Relaxed structures: R-3m CuInO2(11-20) on P42/mnm SnO2(110)

2 cells of CuInO2(11-20) on 3 of SnO2(110), with [2-201] along [1-10]; the film is strained by +2.7% and −4.8% in the plane and +2.1% along its normal. The learned potential PET-MAD placed the film on the substrate, for up to three pairs of terminations. DFT then relaxed up to 6 Å on each side of the interface, with the rest of the substrate held and the rest of the film rigid, and the same atoms of each slab alone.

The interface (28 Cu, 28 In, 128 O and 36 Sn atoms), relaxed in r2SCAN+rVV10:
220
Lattice="0 6.7203 0 -9.6145 0 0 0 0 56" pbc="T T F"
O -6.411 0 6.642
O -3.206 0 6.642
O -0.001 0 6.642
O -8.012 2.111 7.815
O -4.807 2.111 7.815
O -1.602 2.111 7.815
O -8.013 4.6 7.812
O -4.808 4.6 7.812
O -1.603 4.6 7.812
Sn -8.012 6.716 7.807
Sn -4.808 6.716 7.807
Sn -1.603 6.716 7.807
Sn -6.411 3.356 8.077
Sn -3.206 3.356 8.077
Sn -0.001 3.356 8.077
O -9.613 6.716 9.255
O -6.408 6.716 9.255
O -3.203 6.716 9.255
O -6.41 3.359 10.07
O -3.205 3.359 10.07
O -0.001 3.359 10.07
O -8.012 1.313 11.348
O -4.807 1.313 11.348
O -1.602 1.313 11.348
O -8.012 5.403 11.349
O -4.807 5.403 11.349
O -1.603 5.403 11.349
Sn -6.41 6.718 11.301
Sn -3.205 6.718 11.301
Sn 0 6.718 11.301
Sn -8.012 3.358 11.39
Sn -4.808 3.358 11.39
Sn -1.603 3.358 11.39
O -6.41 3.36 12.647
O -3.205 3.36 12.647
O 0 3.36 12.647
O -6.41 0 13.395
O -3.205 0 13.395
O 0 0 13.395
Sn -8.012 0 14.701
Sn -4.807 0 14.701
Sn -1.602 0 14.701
O -8.012 2.054 14.701
O -4.807 2.054 14.701
O -1.602 2.054 14.701
Sn -6.41 3.36 14.701
Sn -3.205 3.36 14.701
Sn 0 3.36 14.701
O -8.012 4.666 14.701
O -4.807 4.666 14.701
O -1.602 4.666 14.701
O -6.41 0 16.007
O -3.205 0 16.007
O 0 0 16.007
O -6.41 3.36 16.755
O -3.205 3.36 16.755
O 0 3.36 16.755
Sn -6.41 0 18.061
Sn -3.205 0 18.061
Sn 0 0 18.061
O -8.012 1.306 18.061
O -4.807 1.306 18.061
O -1.602 1.306 18.061
Sn -8.012 3.36 18.061
Sn -4.807 3.36 18.061
Sn -1.602 3.36 18.061
O -8.012 5.414 18.061
O -4.807 5.414 18.061
O -1.602 5.414 18.061
O -6.41 3.36 19.367
O -3.205 3.36 19.367
O 0 3.36 19.367
O -6.41 0 20.115
O -3.205 0 20.115
O 0 0 20.115
Sn -4.824 0.002 21.392
O -1.601 2.047 21.408
O -8.014 2.051 21.431
O -4.807 2.051 21.399
Sn -6.406 3.359 21.417
Sn -3.205 3.36 21.394
Sn -0.004 3.361 21.417
O -8.01 4.669 21.431
O -4.809 4.673 21.408
O -1.603 4.669 21.399
Sn -1.585 6.718 21.392
Sn -8.012 0 21.466
O -3.205 -0.001 22.676
O -6.386 0.027 22.77
O -0.024 6.692 22.771
O -3.205 3.36 23.414
O -6.378 3.361 23.459
O -0.033 3.358 23.458
Sn -3.204 6.719 24.651
O -8.059 1.304 24.79
Sn -1.644 3.311 24.781
Sn -8.013 3.36 24.756
Sn -4.766 3.408 24.781
O -7.965 5.415 24.788
Sn -6.423 0.051 24.866
O -1.616 1.248 24.875
O -4.747 1.304 24.899
O -1.662 5.414 24.9
O -4.794 5.471 24.874
Sn -9.601 6.668 24.867
O -6.41 3.279 26.026
O -3.205 3.361 26.045
O -0.001 3.44 26.026
O -6.419 0.247 26.936
O -9.605 6.469 26.939
Cu -0.751 1.226 27.713
In -5.704 2.121 27.656
In -0.715 4.596 27.654
Cu -5.664 5.489 27.713
O -1.466 2.764 28.284
O -4.953 3.951 28.29
O -4.295 1.431 29.145
O -2.12 5.281 29.148
Cu -3.207 6.716 29.075
In -8.012 6.711 29.177
O -7.061 1.843 29.274
In -3.208 3.356 29.271
O -8.969 4.862 29.272
Cu -8.018 3.351 29.445
O -9.361 0.249 30.891
In -5.583 1.62 30.925
Cu -0.767 1.727 30.919
Cu -5.645 4.978 30.922
In -0.829 5.085 30.926
O -6.664 6.456 30.892
O -1.83 3.171 30.999
O -4.582 3.534 31.002
O -4.251 1.442 32.603
O -6.968 1.902 32.605
Cu -8.009 3.355 32.604
In -3.205 3.352 32.604
O -9.058 4.802 32.603
O -2.16 5.262 32.605
In -8.012 6.712 32.604
Cu -3.202 6.715 32.604
O -9.371 0.222 34.289
In -5.608 1.672 34.288
Cu -0.798 1.675 34.288
O -1.847 3.122 34.287
O -4.564 3.582 34.289
Cu -5.605 5.035 34.288
In -0.801 5.032 34.288
O -6.655 6.482 34.287
O -4.251 1.442 35.971
O -6.968 1.902 35.973
Cu -8.009 3.355 35.971
In -3.205 3.352 35.972
O -9.058 4.802 35.971
O -2.16 5.262 35.973
In -8.012 6.712 35.972
Cu -3.202 6.715 35.971
O -9.371 0.222 37.657
In -5.608 1.672 37.656
Cu -0.798 1.675 37.655
O -1.847 3.122 37.655
O -4.564 3.582 37.657
Cu -5.605 5.035 37.655
In -0.801 5.032 37.656
O -6.655 6.482 37.655
O -4.251 1.442 39.339
O -6.968 1.902 39.34
Cu -8.009 3.355 39.339
In -3.205 3.352 39.34
O -9.058 4.802 39.339
O -2.16 5.262 39.34
In -8.012 6.712 39.34
Cu -3.202 6.715 39.339
O -9.371 0.222 41.024
In -5.608 1.672 41.023
Cu -0.798 1.675 41.023
O -1.847 3.122 41.023
O -4.564 3.582 41.024
Cu -5.605 5.035 41.023
In -0.801 5.032 41.023
O -6.655 6.482 41.023
O -4.251 1.442 42.707
O -6.968 1.902 42.708
Cu -8.009 3.355 42.707
In -3.205 3.352 42.707
O -9.058 4.802 42.707
O -2.16 5.262 42.708
In -8.012 6.712 42.707
Cu -3.202 6.715 42.707
O -9.371 0.222 44.392
In -5.608 1.672 44.391
Cu -0.798 1.675 44.391
O -1.847 3.122 44.391
O -4.564 3.582 44.392
Cu -5.605 5.035 44.391
In -0.801 5.032 44.391
O -6.655 6.482 44.391
In -3.205 3.354 46.034
In -8.012 6.714 46.034
O -4.258 1.434 46.078
O -6.957 1.911 46.081
Cu -8.007 3.355 46.073
O -9.065 4.794 46.078
O -2.15 5.271 46.081
Cu -3.2 6.715 46.073
Cu -0.8 1.672 47.614
Cu -5.608 5.032 47.614
O -9.408 0.217 47.671
O -1.809 3.125 47.668
O -4.6 3.577 47.671
O -6.616 6.485 47.668
In -5.605 1.67 47.842
In -0.798 5.03 47.842
In -3.202 3.353 49.274
In -8.009 6.713 49.274
O -4.115 1.549 49.436
O -7.095 1.792 49.439
Cu -8.005 3.352 49.354
O -8.922 4.91 49.436
O -2.288 5.152 49.439
Cu -3.198 6.712 49.354

The strained slab of R-3m CuInO2(11-20) alone (28 Cu, 28 In and 56 O atoms), relaxed in r2SCAN+rVV10:
112
Lattice="0 6.7203 0 -9.6145 0 0 0 0 35.84" pbc="T T F"
O -9.504 0.107 6.973
O -1.71 3.223 6.975
O -4.697 3.468 6.973
O -6.517 6.583 6.975
Cu -0.799 1.665 7.056
Cu -5.606 5.026 7.056
In -5.607 1.665 7.157
In -0.8 5.025 7.158
In -3.204 3.345 8.583
In -8.011 6.705 8.583
O -4.212 1.438 8.742
O -7.004 1.891 8.74
O -9.02 4.798 8.742
O -2.197 5.252 8.74
Cu -8.012 3.345 8.795
Cu -3.205 6.705 8.794
O -9.362 0.221 10.33
Cu -0.801 1.665 10.33
O -1.855 3.108 10.33
O -4.555 3.581 10.33
Cu -5.608 5.025 10.331
O -6.662 6.468 10.33
In -5.61 1.665 10.389
In -0.802 5.026 10.389
O -4.252 1.433 12.026
O -6.968 1.894 12.027
Cu -8.009 3.347 12.026
In -3.205 3.344 12.027
O -9.059 4.793 12.026
O -2.161 5.254 12.027
In -8.012 6.704 12.027
Cu -3.202 6.707 12.026
O -9.372 0.214 13.711
In -5.609 1.664 13.71
Cu -0.798 1.667 13.71
O -1.848 3.114 13.71
O -4.564 3.574 13.711
Cu -5.606 5.027 13.71
In -0.802 5.024 13.71
O -6.655 6.474 13.71
O -4.252 1.433 15.394
O -6.968 1.894 15.395
Cu -8.009 3.347 15.394
In -3.205 3.344 15.394
O -9.059 4.793 15.394
O -2.161 5.254 15.395
In -8.012 6.704 15.394
Cu -3.202 6.707 15.394
O -9.372 0.214 17.079
In -5.609 1.664 17.078
Cu -0.798 1.667 17.078
O -1.848 3.114 17.078
O -4.564 3.574 17.079
Cu -5.606 5.027 17.078
In -0.802 5.024 17.078
O -6.655 6.474 17.078
O -4.252 1.433 18.761
O -6.968 1.894 18.763
Cu -8.009 3.347 18.762
In -3.205 3.344 18.762
O -9.059 4.793 18.761
O -2.161 5.254 18.763
In -8.012 6.704 18.762
Cu -3.202 6.707 18.762
O -9.372 0.214 20.447
In -5.609 1.664 20.446
Cu -0.798 1.667 20.446
O -1.848 3.114 20.445
O -4.564 3.574 20.447
Cu -5.606 5.027 20.446
In -0.802 5.024 20.446
O -6.655 6.474 20.445
O -4.252 1.433 22.129
O -6.968 1.894 22.131
Cu -8.009 3.347 22.129
In -3.205 3.344 22.13
O -9.059 4.793 22.129
O -2.161 5.254 22.131
In -8.012 6.704 22.13
Cu -3.202 6.707 22.129
O -9.372 0.214 23.814
In -5.609 1.664 23.814
Cu -0.798 1.667 23.813
O -1.848 3.114 23.813
O -4.564 3.574 23.814
Cu -5.606 5.027 23.813
In -0.802 5.024 23.814
O -6.655 6.474 23.813
O -4.258 1.425 25.501
O -6.957 1.902 25.503
Cu -8.008 3.347 25.495
In -3.205 3.346 25.456
O -9.066 4.786 25.501
O -2.15 5.263 25.503
In -8.012 6.706 25.456
Cu -3.2 6.707 25.495
Cu -0.801 1.664 27.036
Cu -5.608 5.024 27.036
O -9.408 0.209 27.093
O -1.809 3.117 27.091
O -4.601 3.569 27.093
O -6.617 6.477 27.091
In -5.606 1.662 27.264
In -0.798 5.022 27.264
In -3.202 3.345 28.696
In -8.01 6.705 28.696
Cu -8.005 3.344 28.776
Cu -3.198 6.704 28.776
O -4.116 1.541 28.858
O -7.095 1.784 28.861
O -8.923 4.901 28.858
O -2.288 5.144 28.861
